Relaxed surfaces of Sc5N4 (R-3m)

Miller indices refer to the conventional cell with roughly a = 3.2 Å, c = 39.0 Å. A slab's termination, or an adsorbate's site, needn't be the most stable one. Unless it was free, the lattice is the bulk crystal's, which may come from another functional.

A (0001) slab (4 N and 5 Sc atoms), relaxed in PBEsol:
9
Lattice="3.181 0 0 -1.5905 2.7549 0 0 0 24.9382" pbc="T T F"
Sc 0 0 7.453
N 0 1.837 8.535
Sc 1.591 0.918 9.967
N 0 0 11.169
Sc 0 1.837 12.469
N 1.591 0.918 13.769
Sc 0 0 14.971
N 0 1.837 16.403
Sc 1.591 0.918 17.485

A (1 0 -1 10) slab (20 N and 25 Sc atoms), relaxed in PBEsol:
45
Lattice="3.181 0 0 0 15.9014 0 0 0 24.0968" pbc="T T F"
Sc 0 6.61 7.44
N 1.591 1.583 7.565
Sc 0 2.931 7.581
N 1.591 7.952 7.562
N 1.591 11.146 7.618
N 1.591 14.31 7.625
Sc 0 9.695 7.655
Sc 0 12.74 7.694
Sc 0 15.786 7.668
N 0 3.199 9.707
Sc 1.591 8.082 9.735
Sc 1.591 1.517 9.832
Sc 1.591 4.632 9.808
N 0 9.545 9.822
Sc 1.591 11.193 9.849
N 0 12.734 9.836
N 0 15.9 9.797
Sc 1.591 14.297 9.862
Sc 0 0 12.048
N 1.591 1.591 12.019
Sc 0 3.129 12.035
N 1.591 4.793 11.975
Sc 0 9.67 12.003
Sc 0 6.232 12.094
N 1.591 11.109 12.122
Sc 0 12.772 12.062
N 1.591 14.31 12.078
Sc 1.591 1.604 14.235
Sc 1.591 4.708 14.248
N 0 0.002 14.3
N 0 3.167 14.261
N 0 6.356 14.275
Sc 1.591 11.269 14.289
Sc 1.591 14.384 14.265
Sc 1.591 7.82 14.361
N 0 12.702 14.39
Sc 0 0.116 16.429
Sc 0 3.162 16.403
Sc 0 6.206 16.442
N 1.591 1.591 16.471
N 1.591 4.756 16.479
N 1.591 7.949 16.535
Sc 0 12.97 16.516
N 1.591 14.318 16.532
Sc 0 9.291 16.657

A (10-17) slab (20 N and 25 Sc atoms), relaxed in PBEsol:
45
Lattice="3.181 0 0 -1.5905 14.4862 0 0 0 26.9043" pbc="T T F"
Sc 0 7.365 7.437
N 1.591 8.642 7.751
Sc 0 10.303 8.146
N 1.591 11.735 8.347
Sc 0 13.284 8.659
N 0 0.341 8.841
Sc 1.591 1.796 9.1
N 0 3.452 9.269
Sc 1.591 4.8 9.411
Sc 1.591 8.347 9.936
N 0 9.793 10.265
Sc 1.591 11.415 10.543
N 0 12.935 10.779
Sc 1.591 14.476 11.041
N 1.591 1.574 11.23
Sc 0 3.07 11.481
N 1.591 4.755 11.633
Sc 0 6.118 11.98
Sc 0 9.568 12.428
N 1.591 10.973 12.77
Sc 0 12.631 12.974
N 1.591 14.134 13.236
Sc 1.591 1.222 13.452
N 0 2.797 13.668
Sc 1.591 4.3 13.931
N 0 5.958 14.134
Sc 1.591 7.363 14.477
Sc 1.591 10.813 14.924
N 0 12.176 15.271
Sc 1.591 13.861 15.423
N 1.591 0.871 15.674
Sc 0 2.455 15.863
N 1.591 3.996 16.125
Sc 0 5.516 16.361
N 1.591 7.138 16.64
Sc 0 8.584 16.968
Sc 0 12.131 17.493
N 1.591 13.479 17.635
Sc 1.591 0.648 17.804
N 0 2.104 18.064
Sc 1.591 3.647 18.245
N 0 5.196 18.557
Sc 1.591 6.628 18.759
N 0 8.289 19.153
Sc 1.591 9.566 19.468

A (10-14) slab (16 N and 20 Sc atoms), relaxed in PBEsol:
36
Lattice="3.181 0 0 0 13.4915 0 0 0 27.1882" pbc="T T F"
Sc 0 7.501 8.155
N 1.591 8.746 8.445
Sc 0 10.381 8.979
N 1.591 11.762 9.324
Sc 0 13.261 9.808
N 1.591 1.249 10.167
Sc 0 2.649 10.608
Sc 1.591 8.329 10.634
N 1.591 4.221 10.984
N 0 9.689 11.054
Sc 0 5.531 11.285
Sc 1.591 11.234 11.496
N 0 12.679 11.888
Sc 1.591 0.663 12.323
N 0 2.168 12.705
Sc 1.591 3.605 13.133
Sc 0 9.232 13.215
N 0 5.191 13.51
N 1.591 10.55 13.678
Sc 1.591 6.509 13.973
Sc 0 12.137 14.055
N 1.591 0.082 14.483
Sc 0 1.587 14.866
N 1.591 3.062 15.301
Sc 0 4.508 15.692
Sc 1.591 10.211 15.903
N 1.591 6.052 16.134
N 0 11.52 16.204
Sc 0 7.412 16.555
Sc 1.591 13.093 16.58
N 0 1.001 17.021
Sc 1.591 2.481 17.38
N 0 3.98 17.864
Sc 1.591 5.36 18.209
N 0 6.996 18.743
Sc 1.591 8.24 19.033

A (10-11) slab (16 N and 20 Sc atoms), relaxed in PBEsol with the first 20 atoms held:
36
Lattice="3.181 0 0 -1.5905 13.0143 0 0 0 29.7637" pbc="T T F"
Sc 1.591 10.777 11.852
Sc 1.591 2.82 12.415
N 0 12.038 12.684
Sc 0 8.332 12.946
N 0 4.309 13.231
Sc 0 0.389 13.508
N 1.591 9.483 13.785
Sc 1.591 5.46 14.07
N 1.591 1.754 14.332
Sc 0 10.971 14.6
Sc 0 3.015 15.163
N 1.591 12.233 15.432
Sc 1.591 8.526 15.694
N 1.591 4.503 15.979
Sc 1.591 0.583 16.256
N 0 9.678 16.533
Sc 0 5.655 16.818
N 0 1.948 17.08
Sc 1.591 11.166 17.348
Sc 1.591 3.209 17.911
Sc 0 8.308 7.497
N 1.591 9.345 8.226
Sc 0 10.674 9.249
N 1.591 11.927 9.985
Sc 1.591 8.139 10.172
Sc 1.591 0.208 10.861
N 0 9.356 10.997
N 0 1.558 11.638
N 0 12.429 18.125
N 0 4.63 18.766
Sc 0 0.764 18.902
Sc 1.591 5.847 19.592
N 1.591 2.059 19.779
Sc 0 3.313 20.515
N 1.591 4.642 21.538
Sc 0 5.679 22.267

A (11-29) slab (28 N and 35 Sc atoms), relaxed in PBEsol with the first 24 atoms held:
63
Lattice="5.5097 0 0 -0.9183 13.831 0 0 0 25.1391" pbc="T T F"
Sc 4.591 11.636 10.674
N 1.837 7.399 10.812
Sc 4.591 3.065 10.913
N 0.918 12.86 11.124
Sc 3.673 8.738 11.304
Sc 3.673 0.154 11.538
N 0 9.864 11.718
Sc 2.755 5.828 11.929
N 0 1.494 12.03
Sc 1.837 11.087 12.167
N 4.591 6.85 12.304
Sc 1.837 2.516 12.406
N 3.673 12.311 12.617
Sc 0.918 8.19 12.797
Sc 0 13.436 13.031
N 2.755 9.315 13.21
Sc 0 5.279 13.421
N 2.755 0.945 13.523
Sc 4.591 10.539 13.66
N 1.837 6.302 13.797
Sc 4.591 1.967 13.899
N 0.918 11.762 14.11
Sc 3.673 7.641 14.29
Sc 2.755 12.888 14.524
Sc 0.248 7.509 7.485
N 2.995 3.132 7.752
Sc 4.67 4.029 7.838
Sc -0.683 12.691 7.828
N 1.927 8.412 7.974
N 0.91 13.802 8.276
Sc 3.625 9.727 8.41
Sc 3.507 1.29 8.584
N -0.052 11.01 8.749
Sc 2.807 6.869 8.953
N -0.026 2.638 9.115
N 4.643 8.012 9.217
Sc 1.841 3.612 9.293
Sc 1.79 12.2 9.283
N 3.685 13.402 9.501
Sc 0.922 9.273 9.785
Sc 0.879 0.755 10.026
N 2.765 10.404 10.181
Sc 0.02 6.364 10.391
N 2.736 2.009 10.501
N 0.005 8.791 14.729
Sc 2.779 4.703 14.954
N -0.019 0.386 15.074
Sc 1.861 9.964 15.185
N 4.602 5.692 15.346
Sc 1.827 1.409 15.417
N 3.633 11.221 15.725
Sc 0.895 7.093 15.892
Sc 0 12.345 15.952
N 2.796 8.205 16.116
Sc 0.18 4.257 16.539
N 1.862 13.646 16.463
N 1.859 5.252 16.645
Sc 4.718 9.388 16.639
Sc 4.482 0.942 16.809
N 0.92 10.807 16.964
Sc 3.543 6.663 17.183
Sc 2.501 11.866 17.39
N -0.282 7.615 17.48
